Relaxed structures: Fm-3m Ir2P(110) on F-43m ScPdSb(110)

4 cells of Ir2P(110) on 3 of ScPdSb(110), with [1-10] along [1-1-2]; the film is strained by −0.9% and −0.9% in the plane and +1.0% along its normal. The learned potential PET-MAD placed the film on the substrate, for up to three pairs of terminations. DFT then relaxed up to 6 Å on each side of the interface, with the rest of the substrate held and the rest of the film rigid, and the same atoms of each slab alone.

The interface (48 Ir, 24 P, 30 Pd, 30 Sb and 30 Sc atoms), relaxed in r2SCAN+rVV10:
162
Lattice="4.4745 6.3279 0 -8.949 6.3279 0 0 0 46.08" pbc="T T F"
Sb -6.704 6.231 6.886
Sb -2.229 6.231 6.886
Sb 2.246 6.231 6.886
Pd 0.005 1.503 7.151
Sc -2.232 3.106 7.171
Pd -4.469 7.831 7.151
Pd 0.005 7.831 7.151
Sc -6.707 9.434 7.171
Sc -2.232 9.434 7.171
Sc -4.471 6.318 9.245
Sc 0.003 6.318 9.245
Sc -4.471 12.646 9.245
Sb -4.473 3.171 9.272
Sb 0.001 3.171 9.272
Pd -2.237 4.744 9.307
Pd 2.237 4.744 9.307
Sb -4.473 9.499 9.272
Pd -2.237 11.072 9.307
Pd 0 1.582 11.513
Sc -2.237 3.164 11.513
Sc 2.237 3.164 11.513
Sb -6.712 6.328 11.513
Sb -2.237 6.328 11.513
Sb 2.237 6.328 11.513
Pd -4.474 7.91 11.513
Pd 0 7.91 11.513
Sc -2.237 9.492 11.513
Sc 0 0 13.75
Sb -4.475 3.164 13.75
Sb 0 3.164 13.75
Pd -6.712 4.746 13.75
Pd -2.237 4.746 13.75
Pd 2.237 4.746 13.75
Sc -4.474 6.328 13.75
Sc 0 6.328 13.75
Sb -4.474 9.492 13.75
Pd 0 1.582 15.987
Sc -2.237 3.164 15.987
Sc 2.237 3.164 15.987
Sb -6.712 6.328 15.987
Sb -2.237 6.328 15.987
Sb 2.237 6.328 15.987
Pd -4.474 7.91 15.987
Pd 0 7.91 15.987
Sc -2.237 9.492 15.987
Sc 0 0 18.225
Sb -4.475 3.164 18.225
Sb 0 3.164 18.225
Pd -6.712 4.746 18.225
Pd -2.237 4.746 18.225
Pd 2.237 4.746 18.225
Sc -4.474 6.328 18.225
Sc 0 6.328 18.225
Sb -4.474 9.492 18.225
Pd 0 1.582 20.462
Sc -2.237 3.164 20.462
Sc 2.237 3.164 20.462
Sb -6.712 6.328 20.462
Sb -2.237 6.328 20.462
Sb 2.237 6.328 20.462
Pd -4.474 7.91 20.462
Pd 0 7.91 20.462
Sc -2.237 9.492 20.462
Sb 0.018 3.154 22.691
Pd -6.7 4.746 22.688
Pd -2.234 4.733 22.659
Pd 2.24 4.766 22.695
Sc -4.469 6.346 22.703
Sc 0.012 6.322 22.701
Sc 4.469 6.329 22.718
Sb -4.474 9.52 22.667
Sb -0.004 9.48 22.693
Sc -2.247 3.095 24.831
Pd 0.047 1.57 24.949
Sc 2.273 3.235 24.923
Sb -6.721 6.3 24.93
Sb -2.242 6.343 24.873
Pd -0.018 7.881 24.93
Pd -4.474 7.984 24.898
Sc -2.208 9.451 24.904
Sb 2.259 6.345 24.982
Sb -0.01 3.461 26.829
Pd -2.294 4.747 26.991
Sc -4.547 6.345 27.011
Pd -2.043 10.881 27.034
Sb -4.147 2.986 27.181
Pd 2.108 4.928 27.257
Sb -4.769 9.598 27.303
Sc -8.149 6.838 27.743
Sc -0.956 6.819 27.806
Ir 1.082 2.933 29.194
Ir -5.552 7.745 29.189
Ir -3.29 6.097 29.311
Ir 1.121 7.754 29.309
Ir -1.21 9.298 29.329
Ir -3.413 10.886 29.348
P -5.614 5.377 29.442
P 1.089 5.42 29.409
Ir 3.334 6.223 29.426
P -1.104 2.175 29.504
Ir -1.079 4.581 29.459
P -3.278 8.362 29.511
Ir -4.452 4.548 31.342
Ir 2.236 4.49 31.308
Ir -6.693 6.155 31.312
P 0.036 8.518 31.32
Ir -4.462 9.269 31.338
P -4.482 11.665 31.324
Ir 0.066 1.423 31.369
Ir -2.218 2.96 31.4
P -2.208 5.318 31.414
Ir 0.05 6.142 31.387
Ir -2.181 7.697 31.413
P -6.676 8.502 31.35
P -5.577 5.337 33.331
P 1.149 5.349 33.341
Ir -3.347 6.132 33.349
Ir 3.377 6.126 33.308
Ir -5.58 7.704 33.337
Ir -1.096 9.308 33.349
Ir -3.339 10.889 33.317
P -1.1 2.176 33.36
Ir 1.14 2.98 33.359
Ir -1.095 4.56 33.36
Ir 1.131 7.721 33.358
P -3.339 8.511 33.354
Ir 0.019 1.39 35.329
Ir -2.214 2.968 35.329
Ir -4.456 4.554 35.329
Ir 2.256 4.554 35.329
P -2.215 5.344 35.314
Ir -6.688 6.132 35.329
Ir 0.023 6.132 35.329
Ir -2.218 7.718 35.329
P -6.69 8.508 35.314
P 0.022 8.508 35.314
Ir -4.451 9.296 35.329
P -4.452 11.672 35.314
P -1.096 2.18 37.315
Ir 1.145 2.967 37.28
Ir -1.101 4.554 37.283
P -5.571 5.344 37.315
P 1.141 5.344 37.315
Ir -3.329 6.131 37.28
Ir 3.383 6.131 37.28
Ir -5.575 7.718 37.283
Ir 1.137 7.718 37.283
P -3.333 8.508 37.315
Ir -1.092 9.295 37.28
Ir -3.338 10.882 37.283
Ir 0.003 1.405 39.222
Ir -2.189 2.952 39.225
Ir -4.471 4.569 39.222
Ir 2.24 4.569 39.222
P -2.213 5.346 39.244
Ir -6.664 6.116 39.225
Ir 0.048 6.116 39.225
Ir -2.234 7.733 39.222
P -6.688 8.509 39.244
P 0.024 8.509 39.244
Ir -4.426 9.28 39.225
P -4.45 11.674 39.244

The strained slab of Fm-3m Ir2P(110) alone (48 Ir and 24 P atoms), relaxed in r2SCAN+rVV10:
72
Lattice="4.4745 6.3279 0 -8.949 6.3279 0 0 0 23.04" pbc="T T F"
P -1.111 2.196 6.578
Ir 1.14 2.978 6.621
Ir -1.125 4.579 6.623
P -5.586 5.361 6.578
P 1.126 5.361 6.578
Ir -3.335 6.142 6.621
Ir 3.377 6.142 6.621
Ir -5.6 7.743 6.623
Ir 1.112 7.743 6.623
P -3.348 8.524 6.578
Ir -1.097 9.306 6.621
Ir -3.362 10.907 6.623
Ir 0.004 1.408 8.552
Ir -2.226 2.985 8.553
Ir -4.471 4.572 8.552
Ir 2.241 4.572 8.552
P -2.23 5.361 8.559
Ir -6.701 6.149 8.553
Ir 0.011 6.149 8.553
Ir -2.233 7.736 8.552
P -6.705 8.524 8.559
P 0.007 8.524 8.559
Ir -4.463 9.313 8.553
P -4.468 11.688 8.559
P -1.112 2.196 10.523
Ir 1.128 2.986 10.524
Ir -1.115 4.572 10.525
P -5.586 5.36 10.523
P 1.125 5.361 10.523
Ir -3.346 6.15 10.524
Ir 3.365 6.15 10.524
Ir -5.59 7.736 10.525
Ir 1.122 7.736 10.525
P -3.349 8.524 10.523
Ir -1.109 9.314 10.524
Ir -3.352 10.899 10.525
Ir 0.004 1.407 12.506
Ir -2.229 2.985 12.506
Ir -4.471 4.571 12.506
Ir 2.241 4.571 12.506
P -2.23 5.361 12.492
Ir -6.704 6.149 12.506
Ir 0.008 6.149 12.506
Ir -2.234 7.735 12.506
P -6.705 8.525 12.492
P 0.007 8.525 12.492
Ir -4.466 9.313 12.506
P -4.468 11.689 12.492
P -1.111 2.197 14.493
Ir 1.13 2.985 14.458
Ir -1.116 4.572 14.461
P -5.586 5.361 14.493
P 1.126 5.361 14.493
Ir -3.344 6.148 14.458
Ir 3.368 6.148 14.458
Ir -5.59 7.736 14.461
Ir 1.122 7.736 14.461
P -3.349 8.525 14.493
Ir -1.107 9.312 14.458
Ir -3.353 10.9 14.461
Ir -0.012 1.423 16.4
Ir -2.204 2.97 16.403
Ir -4.487 4.587 16.4
Ir 2.225 4.587 16.4
P -2.228 5.363 16.421
Ir -6.679 6.133 16.403
Ir 0.033 6.133 16.403
Ir -2.249 7.751 16.4
P -6.703 8.527 16.421
P 0.009 8.527 16.421
Ir -4.442 9.297 16.403
P -4.466 11.691 16.421
